Relaxed surfaces of PK2Cs (P-3m1)

Miller indices refer to the conventional cell with roughly a = 5.8 Å, c = 10.6 Å. A slab's termination, or an adsorbate's site, needn't be the most stable one. Unless it was free, the lattice is the bulk crystal's, which may come from another functional.

A (0001) slab (2 Cs, 4 K and 2 P atoms), relaxed in r2SCAN+rVV10:
8
Lattice="5.6956 0 0 -2.8478 4.9326 0 0 0 25.0808" pbc="T T F"
Cs 0 3.288 8.081
K 0 0 10.102
P 2.848 1.644 10.071
K 0 3.288 11.72
K 2.848 1.644 13.36
K 0 0 14.979
P 0 3.288 15.01
Cs 2.848 1.644 16.999

A (10-11) slab (6 Cs, 12 K and 6 P atoms), relaxed in r2SCAN+rVV10 with the first 8 atoms held:
24
Lattice="5.6956 0 0 2.8478 11.7396 0 0 0 29.1364" pbc="T T F"
Cs 2.848 0.494 12.666
K 2.848 9.788 13.346
K 5.696 6.172 13.483
P 2.848 3.96 14.271
P 5.696 9.156 14.865
K 2.848 6.945 15.653
K 5.696 3.329 15.791
Cs 2.848 0.884 16.47
Cs 5.696 3.862 7.737
K 5.696 11.592 8.766
K 2.848 7.997 8.977
P 5.695 6.189 10.002
P 2.848 11.202 10.392
K 5.696 9.069 11.248
K 2.848 5.327 11.276
Cs 5.696 2.925 11.88
Cs 2.848 10.191 17.257
K 2.848 4.048 17.888
K 5.696 7.79 17.86
P 5.695 1.915 18.745
P 2.848 6.928 19.134
K 5.696 5.12 20.159
K 2.847 1.525 20.37
Cs 2.847 9.255 21.4
